Relaxed surfaces of HoAgBi2 (P4/nmm)

Miller indices refer to the conventional cell with roughly a = 4.6 Å, c = 10.2 Å. A slab's termination, or an adsorbate's site, needn't be the most stable one. Unless it was free, the lattice is the bulk crystal's, which may come from another functional.

A (112) slab (8 Ag, 16 Bi and 8 Ho atoms), relaxed in r2SCAN with the first 16 atoms held:
32
Lattice="6.3098 0 0 0 12.23 0 0 0 24.12" pbc="T T F"
Bi 0 11.233 6.234
Bi 1.622 2.766 6.542
Bi 4.688 2.766 6.542
Bi 0 6.341 6.702
Ho 3.155 5.663 7.084
Ag 1.479 8.837 7.054
Ag 4.831 8.837 7.054
Ho 3.155 11.919 7.053
Ho 0 4.149 9.242
Bi 3.155 9.69 9.256
Bi 1.577 1.257 9.395
Bi 4.733 1.257 9.395
Ag 1.463 7.133 9.395
Ag 4.847 7.133 9.395
Ho 0 10.56 9.453
Bi 3.155 4.756 9.933
Bi 6.307 8.316 11.683
Ho 3.153 2.513 12.164
Ag 1.699 5.951 12.225
Ag 4.609 5.951 12.227
Bi 1.576 11.824 12.225
Bi 4.73 11.827 12.216
Bi 0 3.403 12.36
Ho 3.15 8.937 12.37
Ho 6.309 7.409 14.528
Ho 6.306 1.164 14.553
Ag 1.684 4.236 14.559
Ag 4.623 4.234 14.559
Bi 3.154 6.744 14.922
Bi 4.771 10.326 15.036
Bi 1.51 10.325 15.062
Bi 3.153 1.839 15.391
